Relaxed surfaces of Ba2CaIrO6 (Fm-3m)

Miller indices refer to the conventional cell with roughly a = 8.4 Å. A slab's termination, or an adsorbate's site, needn't be the most stable one. Unless it was free, the lattice is the bulk crystal's, which may come from another functional.

A (110) slab (8 Ba, 4 Ca, 4 Ir and 24 O atoms), relaxed in RPBE:
40
Lattice="6.0322 0 0 0 8.5132 0 0 0 27.6154" pbc="T T F"
O 1.572 0 8.101
O 4.461 0 8.101
Ir 3.016 0 9.28
Ba 0 1.844 9.443
O 3.016 1.994 9.358
Ca 3.016 4.257 9.371
O 3.016 6.519 9.358
Ba 0 6.669 9.443
O 1.346 4.257 10.748
O 4.686 4.257 10.748
O 1.617 0 10.783
O 4.415 0 10.783
O 0 2.297 12.217
Ir 0 4.257 12.194
O 0 6.216 12.217
Ba 3.016 2.062 12.252
Ba 3.016 6.452 12.252
Ca 0 0 12.441
O 1.393 4.257 13.562
O 4.64 4.257 13.562
O 1.623 0 14.054
O 4.409 0 14.054
Ca 3.016 4.257 15.175
Ir 3.016 0 15.422
O 3.016 1.959 15.399
Ba 0 2.195 15.364
Ba 0 6.318 15.364
O 3.016 6.554 15.399
O 1.399 4.257 16.832
O 4.633 4.257 16.832
O 1.67 0 16.867
O 4.363 0 16.867
Ca 0 0 18.244
Ba 3.016 2.413 18.172
Ba 3.016 6.101 18.172
O 0 2.263 18.258
Ir 0 4.257 18.336
O 0 6.251 18.258
O 1.444 4.257 19.515
O 4.588 4.257 19.515

A (110) slab with H added as an adsorbate (8 Ba, 4 Ca, 1 H, 4 Ir and 24 O atoms, net moment 0.4 μB), relaxed in RPBE with the first 28 atoms held:
41
Lattice="6.0322 0 0 0 8.5132 0 0 0 27.6154" pbc="T T F"
O 1.572 0 6.851
O 4.461 0 6.851
Ir 3.016 0 8.03
O 3.016 1.994 8.108
Ca 3.016 4.257 8.121
O 3.016 6.519 8.108
Ba 0 1.844 8.193
Ba 0 6.669 8.193
O 1.617 0 9.533
O 4.415 0 9.533
O 1.346 4.257 9.498
O 4.686 4.257 9.498
Ir 0 4.257 10.944
Ba 3.016 2.062 11.002
O 0 2.297 10.967
O 0 6.216 10.967
Ba 3.016 6.452 11.002
Ca 0 0 11.191
O 1.393 4.257 12.312
O 4.64 4.257 12.312
O 1.623 0 12.804
O 4.409 0 12.804
Ca 3.016 4.257 13.925
O 3.016 1.959 14.149
Ba 0 2.195 14.114
Ba 0 6.318 14.114
O 3.016 6.554 14.149
Ir 3.016 0 14.172
O 1.679 0 15.639
O 4.368 0 15.632
O 4.623 4.257 15.589
O 1.445 4.257 15.691
Ba 3.04 2.355 16.889
Ba 3.04 6.158 16.889
Ca 0.008 0 16.998
O 6.029 2.251 17.026
O 6.029 6.262 17.026
Ir 5.984 4.257 17.05
O 4.636 4.257 18.331
O 1.505 4.257 18.435
H 1.078 4.257 19.307

A (310) slab (16 Ba, 8 Ca, 8 Ir and 48 O atoms), relaxed in r2SCAN:
80
Lattice="8.3697 0 0 0 13.2337 0 0 0 26.2821" pbc="T T F"
O 0 2.072 8.137
O 4.185 8.851 8.14
Ca 4.185 4.226 8.496
O 1.919 3.855 8.575
O 6.45 3.855 8.575
Ir 0 3.832 8.721
Ba 2.299 10.684 8.773
Ba 6.07 10.684 8.773
O 4.185 12.499 8.999
O 0 5.687 9.156
O 4.185 6.183 9.324
O 0 12.419 9.257
Ba 2.047 1.249 9.846
Ba 6.322 1.249 9.846
Ir 4.185 8.025 9.824
Ca 0 7.818 9.856
O 2.245 8.081 9.906
O 6.125 8.081 9.906
O 0 10.03 10.443
O 4.185 3.179 10.497
O 0 3.392 10.509
O 4.185 9.842 10.583
Ba 2.121 5.351 11.121
Ba 6.248 5.351 11.121
Ir 0 11.87 11.086
O 1.932 11.89 11.134
O 6.437 11.89 11.134
Ca 4.185 11.979 11.216
O 0 0.489 11.681
O 4.185 7.392 11.681
O 4.185 0.844 11.89
O 0 7.116 11.997
O 2.26 2.658 12.411
Ir 4.185 2.679 12.405
O 6.109 2.658 12.411
Ba 2.115 9.26 12.472
Ba 6.255 9.26 12.472
Ca 0 2.614 12.558
O 4.185 4.523 12.916
O 0 11.241 12.905
O 0 4.74 13.367
O 4.185 11.258 13.377
Ca 4.185 6.65 13.724
Ba 2.07 0.004 13.81
Ba 6.3 0.004 13.81
Ir 0 6.585 13.876
O 1.925 6.605 13.87
O 6.445 6.605 13.87
O 4.185 2.146 14.285
O 0 8.42 14.39
O 0 1.871 14.6
O 4.185 8.775 14.599
Ca 0 10.518 15.066
O 2.253 10.608 15.148
O 6.117 10.608 15.148
Ba 2.064 3.913 15.161
Ba 6.306 3.913 15.161
Ir 4.185 10.627 15.196
O 0 12.655 15.699
O 4.185 5.873 15.772
O 0 6.086 15.784
O 4.185 12.467 15.842
O 1.94 1.183 16.375
O 6.429 1.183 16.375
Ca 4.185 1.446 16.426
Ba 2.137 8.015 16.436
Ba 6.232 8.015 16.436
Ir 0 1.239 16.457
O 0 3.081 16.956
O 4.185 10.076 17.024
O 4.185 3.577 17.126
O 0 9.997 17.282
Ba 1.885 11.814 17.509
Ba 6.484 11.814 17.509
Ir 4.185 5.432 17.561
O 2.266 5.41 17.707
O 6.104 5.41 17.707
Ca 0 5.037 17.785
O 0 0.413 18.142
O 4.185 7.193 18.144

A (111) slab (12 Ba, 6 Ca, 6 Ir and 36 O atoms), relaxed in r2SCAN:
60
Lattice="5.9183 0 0 0 10.2508 0 0 0 30.2968" pbc="T T F"
Ca 2.959 1.719 8.098
O 1.377 0.789 9.093
O 4.541 0.789 9.093
O 2.959 3.527 9.157
O 0 8.67 9.232
O 1.583 5.923 9.289
O 4.335 5.923 9.289
Ba 2.959 8.371 9.306
Ba 0 3.626 9.395
Ir 0 10.244 10.221
Ir 2.959 5.14 10.292
O 0 1.612 11.334
O 1.594 4.301 11.437
O 4.324 4.301 11.437
Ba 0 6.859 11.445
O 1.383 9.5 11.372
O 4.535 9.5 11.372
O 2.959 6.706 11.46
Ba 2.959 1.713 11.587
Ca 2.959 8.562 12.744
Ca 0 3.403 12.775
Ba 2.959 5.136 13.901
Ba 0 10.246 13.922
O 2.959 0.128 14.045
O 0 5.269 14.03
O 1.358 7.642 14.023
O 4.56 7.642 14.023
O 1.596 2.474 14.051
O 4.323 2.474 14.051
Ir 0 6.845 15.126
Ir 2.959 1.697 15.171
O 1.363 6.069 16.245
O 4.555 6.069 16.245
O 1.601 0.901 16.273
O 4.318 0.901 16.273
O 2.959 3.273 16.266
O 0 8.415 16.251
Ba 0 3.406 16.395
Ba 2.959 8.548 16.374
Ca 2.959 5.14 17.522
Ca 0 10.231 17.552
Ba 0 6.829 18.71
O 0 1.837 18.836
Ba 2.959 1.683 18.851
O 1.365 4.242 18.86
O 4.553 4.242 18.86
O 1.576 9.293 18.924
O 4.342 9.293 18.924
O 2.959 6.93 18.962
Ir 0 3.403 20.005
Ir 2.959 8.55 20.075
Ba 2.959 4.916 20.902
Ba 0 0.172 20.99
O 1.376 2.62 21.008
O 4.542 2.62 21.008
O 0 5.016 21.139
O 2.959 10.123 21.064
O 1.582 7.753 21.204
O 4.336 7.753 21.204
Ca 0 6.824 22.199

A (311) slab (20 Ba, 10 Ca, 10 Ir and 60 O atoms), relaxed in r2SCAN:
100
Lattice="10.2508 0 0 -3.4169 11.3327 0 0 0 29.5796" pbc="T T F"
O 0.855 1.963 8.177
O 0.103 4.501 8.168
Ir 1.608 3.57 8.739
O 3.242 2.624 9.126
O 2.45 5.258 9.145
Ba 8.695 2.618 9.227
O 7.684 5.534 9.346
O 5.991 10.934 9.311
Ba 7.023 8.294 9.394
Ca 5.129 1.698 9.743
Ca 3.509 7.079 9.771
O -0.972 9.043 10.144
O 6.932 0.461 10.305
Ba 1.599 0.445 10.366
O 6.15 3.467 10.422
Ba -0.083 6.16 10.399
O 4.248 9.102 10.422
O 0.966 3.371 10.463
O 5.291 6.172 10.532
Ir 5.059 10.791 10.925
Ir 6.878 5.165 10.995
O 9.305 1.141 11.527
Ba 3.466 4.134 11.62
O 8.482 4.211 11.558
O 4.174 1.168 11.66
O 7.638 6.813 11.688
O 2.404 6.973 11.687
O 6.604 9.818 11.654
Ba 1.743 9.789 11.764
Ca -1.679 8.782 12.26
Ca -0.029 3.059 12.391
O 4.253 10.633 12.715
O 6.106 4.86 12.761
O 1.843 1.957 12.939
Ba 6.845 2.057 12.879
Ba 5.142 7.735 12.912
O 0.898 5.044 12.965
O 0.129 7.666 12.994
O -0.807 10.704 12.989
Ir 3.429 1.029 13.473
Ir 1.705 6.698 13.505
O 5.007 0.075 14.04
O 4.246 2.691 13.98
O 3.302 5.747 14.02
Ba 8.52 5.681 14.134
O 2.519 8.363 14.061
Ba 6.789 11.29 14.117
O 9.255 2.747 14.335
O 7.556 8.48 14.318
Ca 5.127 4.626 14.77
Ca 3.415 10.312 14.809
O 2.706 0.861 15.245
O 0.985 6.456 15.26
Ba 0.023 9.258 15.445
O 6.953 3.531 15.537
Ba 1.753 3.648 15.463
O 6.022 6.575 15.519
O 7.715 0.916 15.596
O 5.24 9.192 15.559
Ir 8.531 2.577 16.106
Ir 6.838 8.24 16.074
O -0.134 1.649 16.64
O -0.903 4.235 16.593
O -1.837 7.272 16.585
O -2.605 9.895 16.61
Ba 5.115 1.549 16.702
Ba 3.4 7.204 16.667
O 2.436 10.081 16.818
O 4.288 4.303 16.863
Ca 1.738 0.547 17.188
Ca -0.029 6.157 17.32
Ba 6.799 5.15 17.814
O 7.784 2.436 17.918
O 1.939 5.121 17.924
O 6.14 7.968 17.892
O 0.905 8.125 17.89
O 0.06 10.727 18.022
Ba 5.076 10.804 17.959
O 2.653 2.465 18.054
Ir 1.665 9.774 18.584
Ir 3.484 4.147 18.653
O 3.252 8.767 19.045
O 0.743 0.234 19.115
O 5.809 0.139 19.157
Ba 0.11 3.161 19.213
O 4.295 5.837 19.155
Ba -1.624 8.778 19.181
O 5.027 3.145 19.273
O -0.736 5.895 19.435
Ca 6.83 1.908 19.837
Ca 5.033 7.86 19.808
Ba 1.519 6.644 20.186
O 0.86 9.402 20.233
O 2.552 4.007 20.268
Ba 3.265 0.988 20.352
O 6.092 9.68 20.435
O 8.718 0.982 20.451
Ir 0.101 0.035 20.839
O 0.854 1.642 21.4
O -1.811 10.437 21.41

A (210) slab (12 Ba, 6 Ca, 6 Ir and 36 O atoms), relaxed in r2SCAN with the first 29 atoms held:
60
Lattice="8.3697 0 0 4.1849 9.3576 0 0 0 27.7425" pbc="T T F"
O 4.185 3.595 11.495
O 8.37 3.891 11.643
Ba 6.277 8.422 11.569
Ba 10.462 8.422 11.569
O 4.185 1.01 12.356
Ca 4.185 5.615 12.505
O 6.443 5.615 12.505
Ir 8.37 5.615 12.505
O 10.296 5.615 12.505
O 8.37 0.862 12.653
Ba 2.092 2.807 13.44
Ba 6.277 2.807 13.44
O 8.37 7.338 13.366
O 4.185 7.634 13.515
O 8.37 4.753 14.228
Ir 0 0 14.376
O 1.927 0 14.376
Ca 4.185 0 14.376
O 6.443 0 14.376
O 4.185 4.605 14.525
O 8.37 1.723 15.238
Ba 6.277 6.55 15.312
Ba 10.462 6.55 15.312
O 4.185 2.02 15.386
O 4.185 8.496 16.099
O 2.258 3.743 16.248
Ir 4.185 3.743 16.248
O 6.111 3.743 16.248
Ca 8.37 3.743 16.248
O 4.185 5.674 8.023
O 6.101 7.331 8.796
O 10.638 7.331 8.796
Ca 8.37 7.658 8.8
Ir 4.185 7.305 8.894
O 4.185 2.803 9.01
O 4.185 9.038 9.703
Ba 2.287 4.582 9.817
Ba 6.082 4.582 9.817
O 4.185 0.089 9.895
Ca 8.37 1.73 10.632
Ir 4.185 1.847 10.6
O 4.185 6.503 10.563
O 2.234 1.925 10.694
O 6.136 1.925 10.694
O 8.37 6.425 10.702
O 8.37 8.423 16.394
O 8.37 5.799 17.115
Ba 2.259 0.941 17.168
Ba 6.111 0.941 17.168
O 4.185 5.479 17.162
O 4.185 2.908 17.969
Ca 4.185 7.467 18.003
O 6.393 7.473 18.072
O 10.347 7.473 18.072
Ir 8.37 7.509 18.158
O 8.37 3.008 18.396
Ba 6.502 4.667 18.799
Ba 10.238 4.667 18.799
O 8.37 9.202 18.9
O 8.37 6.399 19.676

A (210) slab (12 Ba, 6 Ca, 6 Ir and 36 O atoms), relaxed in r2SCAN:
60
Lattice="8.3697 0 0 4.1849 9.3576 0 0 0 27.0292" pbc="T T F"
O 8.508 1.973 8.177
Ba 10.303 6.869 8.206
O 1.958 3.916 8.511
O 8.731 8.746 8.831
Ca 4.255 3.848 8.908
O 6.543 3.607 8.973
Ir 8.473 3.639 8.962
O 4.011 8.306 9.019
Ba 2.119 0.648 9.612
O 8.461 5.474 9.557
Ba 6.338 0.895 9.829
O 4.106 5.71 9.936
O 4.059 2.585 10.685
O 8.621 3.026 10.695
Ir 4.168 7.492 10.719
O 6.074 7.544 10.73
Ca 8.309 7.491 10.665
O 10.596 7.413 10.848
O 4.163 9.243 11.537
Ba 6.278 4.745 11.64
Ba 2.136 4.737 11.712
O 4.166 0.088 11.846
O 6.107 1.935 12.43
Ir 4.18 1.872 12.533
O 4.257 6.669 12.48
O 2.266 1.85 12.643
Ca 8.374 1.859 12.604
O 8.262 6.328 12.702
O 4.2 3.666 13.257
Ba 6.273 8.428 13.52
Ba 10.467 8.417 13.507
O 8.356 3.823 13.769
O 4.293 1.162 14.326
Ca 4.182 5.629 14.423
O 10.29 5.639 14.385
O 8.299 0.82 14.549
Ir 8.376 5.616 14.495
O 6.448 5.554 14.598
O 8.391 7.4 15.183
Ba 2.05 2.751 15.314
Ba 6.278 2.744 15.386
O 4.207 7.603 15.491
O 1.96 0.074 16.18
O 3.936 4.46 16.332
O 8.496 4.903 16.342
O 10.666 9.302 16.298
Ir 4.202 9.354 16.309
Ca 8.431 9.357 16.363
O 8.45 1.777 17.093
Ba 6.219 6.594 17.198
Ba 10.435 6.84 17.412
O 4.092 2.015 17.474
O 4.36 8.539 18.009
Ca 8.3 3.64 18.12
Ir 4.082 3.85 18.066
O 6.012 3.881 18.056
O 8.01 8.1 18.196
O 2.227 3.575 18.518
Ba 2.251 0.619 18.821
O 4.049 5.518 18.848

A (111) slab (12 Ba, 6 Ca, 6 Ir and 36 O atoms, net moment 0.2 μB), relaxed in r2SCAN with the first 20 atoms held:
60
Lattice="5.9183 0 0 0 10.2508 0 0 0 29.0887" pbc="T T F"
Ca 2.959 1.708 12.732
Ca 0 6.834 12.732
Ba 0 3.417 13.94
Ba 2.959 8.542 13.94
O 1.362 0.787 14.036
O 4.556 0.787 14.036
O 2.959 3.552 14.036
O 1.597 5.912 14.036
O 4.321 5.912 14.036
O 0 8.678 14.036
Ir 0 0 15.148
Ir 2.959 5.125 15.148
O 0 1.573 16.261
O 1.597 4.339 16.261
O 4.321 4.339 16.261
O 2.959 6.698 16.261
O 1.362 9.464 16.261
O 4.556 9.464 16.261
Ba 2.959 1.708 16.356
Ba 0 6.834 16.356
Ca 0 0.039 8.045
Ca 2.959 5.159 8.046
O 0 1.879 9.064
O 1.396 4.267 9.093
O 4.522 4.267 9.093
O 2.959 7.005 9.059
O 1.563 9.391 9.086
O 4.356 9.391 9.086
Ba 2.959 1.751 9.403
Ba 0 6.878 9.403
Ir 0 3.439 10.212
Ir 2.959 8.563 10.209
O 1.381 2.611 11.348
O 4.538 2.611 11.348
O 0 4.997 11.348
O 1.579 7.736 11.347
O 4.34 7.736 11.347
O 2.959 10.122 11.343
Ba 0 0 11.632
Ba 2.959 5.126 11.634
Ca 0 3.412 17.576
Ca 2.959 8.538 17.576
O 1.601 2.474 18.85
O 4.317 2.474 18.85
O 1.358 7.6 18.85
O 4.56 7.6 18.85
O 2.959 0.092 18.908
Ba 2.959 5.117 18.909
O 0 5.217 18.908
Ba 0 10.242 18.909
Ir 2.959 1.705 20.045
Ir 0 6.83 20.045
O 1.582 0.954 21.023
O 4.336 0.954 21.023
O 2.959 3.304 20.998
O 1.377 6.08 21.023
O 4.541 6.08 21.023
O 0 8.429 20.998
Ba 0 3.403 21.059
Ba 2.959 8.529 21.059
